Relaxed surfaces of LiCuO (I4/mmm)

Miller indices refer to the conventional cell with roughly a = 8.5 Å, c = 3.8 Å. A slab's termination, or an adsorbate's site, needn't be the most stable one. Unless it was free, the lattice is the bulk crystal's, which may come from another functional.

A (001) slab (16 Cu, 16 Li and 16 O atoms), relaxed in r2SCAN:
48
Lattice="8.3938 0 0 0 8.3938 0 0 0 19.8758" pbc="T T F"
Li 3.052 0 7.101
Li 5.341 0 7.101
O 4.197 1.585 7.062
Cu 2.884 2.884 7.067
Cu 5.51 2.884 7.067
Li 0 3.052 7.101
O 1.585 4.197 7.062
O 6.809 4.197 7.062
Li 0 5.341 7.101
Cu 2.884 5.51 7.067
Cu 5.51 5.51 7.067
O 4.197 6.809 7.062
O 2.599 0 8.971
O 5.795 0 8.971
Cu 1.336 1.336 8.965
Li 4.197 1.269 8.987
Cu 7.058 1.336 8.965
O 0 2.599 8.971
Li 1.269 4.197 8.987
Li 7.125 4.197 8.987
O 0 5.795 8.971
Cu 1.336 7.058 8.965
Li 4.197 7.125 8.987
Cu 7.058 7.058 8.965
Li 2.928 0 10.888
Li 5.466 0 10.888
O 4.197 1.598 10.905
Li 0 2.928 10.888
Cu 2.861 2.861 10.911
Cu 5.532 2.861 10.911
O 1.598 4.197 10.905
O 6.796 4.197 10.905
Li 0 5.466 10.888
Cu 2.861 5.532 10.911
Cu 5.532 5.532 10.911
O 4.197 6.796 10.905
O 2.612 0 12.814
O 5.781 0 12.814
Li 4.197 1.145 12.775
Cu 1.313 1.313 12.809
Cu 7.081 1.313 12.809
O 0 2.612 12.814
Li 1.145 4.197 12.775
Li 7.249 4.197 12.775
O 0 5.781 12.814
Cu 1.313 7.081 12.809
Cu 7.081 7.081 12.809
Li 4.197 7.249 12.775

A (001) slab with CO added as an adsorbate (1 C, 16 Cu, 16 Li and 17 O atoms), relaxed in r2SCAN with the first 24 atoms held:
50
Lattice="8.3938 0 0 0 8.3938 0 0 0 19.8758" pbc="T T F"
O 4.197 1.585 5.812
Cu 2.884 2.884 5.817
Cu 5.51 2.884 5.817
O 1.585 4.197 5.812
O 6.809 4.197 5.812
Cu 2.884 5.51 5.817
Cu 5.51 5.51 5.817
O 4.197 6.809 5.812
Li 3.052 0 5.851
Li 5.341 0 5.851
Li 0 3.052 5.851
Li 0 5.341 5.851
O 2.599 0 7.721
O 5.795 0 7.721
Cu 1.336 1.336 7.715
Li 4.197 1.269 7.737
Cu 7.058 1.336 7.715
O 0 2.599 7.721
Li 1.269 4.197 7.737
Li 7.125 4.197 7.737
O 0 5.795 7.721
Cu 1.336 7.058 7.715
Li 4.197 7.125 7.737
Cu 7.058 7.058 7.715
Li 2.934 0.011 9.64
O 4.203 1.596 9.643
Li 8.389 2.937 9.649
Li 0.013 5.468 9.633
Cu 5.538 5.541 9.647
Li 5.458 8.387 9.636
Cu 2.861 2.854 9.651
Cu 5.524 2.872 9.667
O 1.6 4.191 9.656
O 6.797 4.201 9.667
Cu 2.865 5.527 9.658
O 4.195 6.795 9.653
Li 1.162 4.199 11.531
O 0.036 5.801 11.545
Cu 1.334 7.101 11.545
Cu 7.116 7.095 11.533
Li 4.194 7.256 11.528
O 5.794 8.359 11.544
O 2.613 0.027 11.557
Li 4.211 1.179 11.554
Cu 1.294 1.319 11.558
O 8.381 2.617 11.576
Li 7.27 4.277 11.559
Cu 6.981 1.397 11.651
C 5.433 2.762 12.431
O 5.79 3.754 12.913

A (001) slab (16 Cu, 16 Li and 16 O atoms), relaxed in HSE06+D4 with the first 24 atoms held:
48
Lattice="8.3938 0 0 0 8.3938 0 0 0 19.8758" pbc="T T F"
O 4.197 1.585 5.812
Cu 2.884 2.884 5.817
Cu 5.51 2.884 5.817
O 1.585 4.197 5.812
O 6.809 4.197 5.812
Cu 2.884 5.51 5.817
Cu 5.51 5.51 5.817
O 4.197 6.809 5.812
Li 3.052 0 5.851
Li 5.341 0 5.851
Li 0 3.052 5.851
Li 0 5.341 5.851
O 2.599 0 7.721
O 5.795 0 7.721
Cu 1.336 1.336 7.715
Li 4.197 1.269 7.737
Cu 7.058 1.336 7.715
O 0 2.599 7.721
Li 1.269 4.197 7.737
Li 7.125 4.197 7.737
O 0 5.795 7.721
Cu 1.336 7.058 7.715
Li 4.197 7.125 7.737
Cu 7.058 7.058 7.715
Li 2.948 0 9.612
Li 5.445 0 9.612
O 4.197 1.601 9.63
Li 0 2.948 9.612
Cu 2.869 2.869 9.627
Cu 5.524 2.869 9.627
O 1.601 4.197 9.63
O 6.793 4.197 9.63
Li 0 5.445 9.612
Cu 2.869 5.524 9.627
Cu 5.524 5.524 9.627
O 4.197 6.793 9.63
O 2.617 0 11.52
O 5.777 0 11.52
Li 4.197 1.12 11.471
Cu 1.319 1.319 11.545
Cu 7.074 1.319 11.545
O 0 2.617 11.52
Li 1.12 4.197 11.471
Li 7.274 4.197 11.471
O 0 5.777 11.52
Cu 1.319 7.074 11.545
Cu 7.074 7.074 11.545
Li 4.197 7.274 11.471

A (001) slab with CO added as an adsorbate (1 C, 16 Cu, 16 Li and 17 O atoms), relaxed in HSE06+D4 with the first 24 atoms held:
50
Lattice="8.3938 0 0 0 8.3938 0 0 0 19.8758" pbc="T T F"
O 4.197 1.585 5.812
Cu 2.884 2.884 5.817
Cu 5.51 2.884 5.817
O 1.585 4.197 5.812
O 6.809 4.197 5.812
Cu 2.884 5.51 5.817
Cu 5.51 5.51 5.817
O 4.197 6.809 5.812
Li 3.052 0 5.851
Li 5.341 0 5.851
Li 0 3.052 5.851
Li 0 5.341 5.851
O 2.599 0 7.721
O 5.795 0 7.721
Cu 1.336 1.336 7.715
Li 4.197 1.269 7.737
Cu 7.058 1.336 7.715
O 0 2.599 7.721
Li 1.269 4.197 7.737
Li 7.125 4.197 7.737
O 0 5.795 7.721
Cu 1.336 7.058 7.715
Li 4.197 7.125 7.737
Cu 7.058 7.058 7.715
Li 2.953 0.008 9.617
Li 5.443 0.001 9.612
O 4.202 1.598 9.618
Cu 2.875 2.868 9.62
Cu 5.53 2.865 9.617
Li 0.002 2.95 9.616
O 1.607 4.194 9.628
O 6.795 4.197 9.636
Li 0.009 5.45 9.611
Cu 2.877 5.521 9.63
Cu 5.529 5.528 9.622
O 4.2 6.795 9.631
O 2.621 0.013 11.523
Li 4.207 1.162 11.496
Cu 7.07 1.328 11.547
O 8.392 2.626 11.529
Li 1.128 4.2 11.468
Li 7.289 4.224 11.481
O 0.019 5.78 11.518
Cu 1.331 7.083 11.545
Cu 7.091 7.077 11.533
Li 4.201 7.296 11.472
O 5.791 8.388 11.511
Cu 1.32 1.328 11.55
C 4.859 3.019 12.58
O 5.264 3.983 13.002
